Relaxed surfaces of SiBeF6 (R-3)

Miller indices refer to the conventional cell with roughly a = 4.7 Å, c = 11.9 Å. A slab's termination, or an adsorbate's site, needn't be the most stable one. Unless it was free, the lattice is the bulk crystal's, which may come from another functional.

A (10-10) slab (8 Be, 48 F and 8 Si atoms), relaxed in r2SCAN with the first 28 atoms held:
64
Lattice="4.6175 0 0 0 11.8998 0 0 0 23.6414" pbc="T T F"
Si 0 0 9.821
F 1.865 2.992 9.847
Be 0 5.95 9.821
F 2.752 8.908 9.796
F 3.219 4.941 10.117
F 1.354 10.925 10.091
F 0.955 4.941 10.885
F 3.707 10.925 10.859
F 0.443 0.975 11.129
Si 2.309 3.967 11.154
F 4.174 6.959 11.18
Be 2.309 9.917 11.154
F 3.663 2.992 11.424
F 0.91 8.908 11.45
F 1.398 2.992 12.192
F 3.264 8.908 12.218
Be 0 1.983 12.487
F 2.752 4.941 12.461
Si 0 7.933 12.487
F 1.865 10.925 12.513
F 3.219 0.975 12.783
F 1.354 6.959 12.757
F 3.707 6.959 13.525
F 0.955 0.975 13.551
Si 2.309 0 13.82
F 4.174 2.992 13.846
Be 2.309 5.95 13.82
F 0.443 8.908 13.794
F 4.575 5.775 5.812
F 0.148 3.237 6.098
F 2.229 4.678 6.208
F 0.486 10.267 6.207
Si 0.711 4.616 6.514
F 1.843 7.018 7.213
Be 4.566 9.778 7.398
F 2.625 2.412 7.507
F 3.217 8.917 7.469
F 0.48 4.771 8.107
F 0.934 8.915 8.348
Si 2.297 7.894 8.467
F 4.146 10.978 8.512
Be 2.223 1.872 8.731
F 0.895 0.977 8.773
F 3.685 6.911 8.771
F 1.403 6.883 9.547
F 3.264 0.989 9.59
F 0.905 5.017 14.095
F 3.662 10.911 14.051
F 3.241 4.989 14.87
Be 0.085 10.027 14.91
F 1.414 10.922 14.868
F 2.78 0.922 15.129
Si 0.011 4.006 15.175
F 1.375 2.985 15.293
F 1.829 7.129 15.534
F 4.301 9.488 16.135
Be 2.36 2.122 16.244
F 3.709 2.983 16.173
F 0.466 4.882 16.429
Si 1.597 7.284 17.127
F 1.823 1.633 17.434
F 0.079 7.222 17.434
F 2.161 8.663 17.543
F 2.352 6.125 17.829

A (01-12) slab (4 Be, 24 F and 4 Si atoms), relaxed in r2SCAN with the first 14 atoms held:
32
Lattice="4.6175 0 0 0 4.7792 0 0 0 26.9342" pbc="T T F"
F 3.663 1.907 11.488
F 3.219 4.254 11.49
Be 0 0.477 11.808
Si 2.309 2.867 11.808
F 1.398 1.479 12.125
F 0.955 3.826 12.128
F 2.752 2.946 13.436
F 4.174 0.556 13.498
F 0.91 2.024 14.809
F 1.354 4.456 14.807
Si 0 0.636 15.127
Be 2.309 3.026 15.127
F 3.264 1.595 15.446
F 3.707 4.027 15.444
F 4.257 0.282 6.801
F 1.054 1.7 8.112
F 1.376 4.071 8.129
Si 0.023 0.34 8.348
F 3.331 1.393 8.709
Be 2.264 2.746 8.655
F 3.662 3.744 8.717
F 0.422 0.398 10.037
F 1.84 2.784 10.199
F 0.468 0.718 16.735
F 1.887 3.105 16.897
F 3.595 2.11 18.225
F 3.264 4.538 18.217
Be 0.045 0.757 18.279
Si 2.286 3.163 18.586
F 1.255 1.802 18.823
F 0.933 4.211 18.805
F 2.669 3.221 20.133

A (11-20) slab (5 Be, 30 F and 5 Si atoms), relaxed in r2SCAN:
40
Lattice="4.7792 0 0 0.318 6.6379 0 0 0 25.6626" pbc="T T F"
F 3.546 3.362 6.724
F 1.22 3.515 7.217
F 2.498 1.427 7.776
Si 2.585 3.24 7.971
F 2.747 5.177 8.24
Be 2.308 0.051 8.54
F 0.84 0.265 9.109
F 3.903 3.058 9.059
F 1.638 3.087 9.465
F 3.328 0.313 9.731
F 4.977 5.015 10.092
Be 0.24 3.331 10.361
Si 5.086 6.624 10.568
F 0.119 1.618 10.906
F 1.735 6.308 11.379
F 3.521 3.611 11.503
F 1.186 3.612 11.873
F 4.183 6.321 11.941
F 2.485 1.656 12.407
Be 2.39 0 12.831
Si 2.549 3.319 12.831
F 2.612 4.982 13.256
F 0.915 0.317 13.722
F 3.911 3.026 13.79
F 1.577 3.026 14.16
F 3.362 0.329 14.284
F 4.978 5.02 14.756
Si 0.011 0.014 15.094
Be 4.858 3.307 15.302
F 0.121 1.623 15.571
F 1.769 6.324 15.932
F 3.46 3.55 16.197
F 1.195 3.58 16.603
F 4.257 6.373 16.553
Be 2.789 6.587 17.123
F 2.35 1.461 17.422
Si 2.512 3.398 17.692
F 2.599 5.211 17.886
F 3.877 3.123 18.445
F 1.551 3.275 18.938

A (2-1-13) slab (12 Be, 72 F and 12 Si atoms), relaxed in r2SCAN with the first 38 atoms held:
96
Lattice="7.9978 0 0 -2.6659 9.1792 0 0 0 25.7307" pbc="T T F"
F 1.038 3.623 10.889
F 4.269 3.646 10.851
F -0.295 8.213 10.889
F 2.936 8.235 10.851
F 1.307 1.257 11.079
F -0.026 5.847 11.079
Si 0 2.323 11.186
Si -1.333 6.912 11.186
F 6.691 3.388 11.293
F 5.358 7.978 11.293
F 3.729 1 11.521
F 6.96 1.022 11.482
F 2.396 5.59 11.521
F 5.627 5.612 11.482
Be 5.332 4.037 12.183
Be 3.999 8.626 12.183
F 0.27 2.484 12.846
F -1.063 7.074 12.846
F 5.036 2.462 12.885
F 3.704 7.051 12.885
F 5.306 0.096 13.074
F 3.973 4.686 13.074
Si 3.999 1.161 13.181
Si 2.666 5.751 13.181
F 2.692 2.227 13.288
F 1.359 6.816 13.288
F 6.395 4.428 13.516
F 1.628 4.451 13.478
F 0.295 9.04 13.478
F 5.062 9.018 13.516
Be 1.333 2.875 14.179
Be 0 7.465 14.179
F 4.269 1.323 14.841
F 2.936 5.912 14.841
F 1.038 1.3 14.88
F -0.295 5.89 14.88
F -0.026 3.524 15.069
F -1.359 8.114 15.069
F 0.703 0.047 5.528
F -0.621 4.638 5.537
F 3.127 0.56 6.185
F 1.8 5.151 6.206
F 1.397 2.389 6.336
F 0.066 6.978 6.359
Si 1.626 0.856 6.472
Si 0.297 5.445 6.488
F 6.891 1.92 7.125
F 5.556 6.509 7.125
F 3.714 3.255 7.595
F 2.385 7.847 7.593
F 1.365 0.424 7.981
F 0.03 5.007 7.995
Be 6.568 1.672 8.465
Be 5.235 6.26 8.465
F 6.384 0.139 8.923
F 5.05 4.728 8.921
Si 3.968 3.434 9.146
Si 2.637 8.023 9.144
F 5.283 2.342 9.172
F 3.95 6.931 9.173
F 2.62 4.509 9.319
F 1.288 9.098 9.317
F 2.92 2.11 9.529
F -0.264 2.174 9.529
F 1.587 6.701 9.528
F -1.598 6.766 9.529
Be 2.839 0.654 10.276
Be 1.501 5.247 10.278
Si 5.326 9.145 15.127
Si 6.644 4.581 15.183
F 5.352 5.673 15.231
F 6.733 1.056 15.254
F 5.63 3.302 15.529
F 4.309 7.892 15.51
F 1.075 7.934 15.576
F 2.415 3.355 15.718
Be 4.292 6.38 16.366
Be 5.823 1.619 16.468
F 0.279 0.174 16.845
F -1.057 4.813 16.83
F 5.059 0.244 16.904
F 3.819 4.858 16.96
F 2.669 7.012 17.128
Si 1.388 8.067 17.247
F 2.718 0.191 17.256
Si 2.689 3.683 17.283
Be 1.464 0.914 17.396
F 5.399 6.72 17.421
F 0.111 6.949 17.446
F 6.566 2.113 17.567
F 1.432 2.359 17.63
F 3.741 2.718 17.934
Be -1.244 6.028 17.942
F 1.718 4.626 18.053
F 1.519 8.294 18.814
F -1.183 5.675 19.298
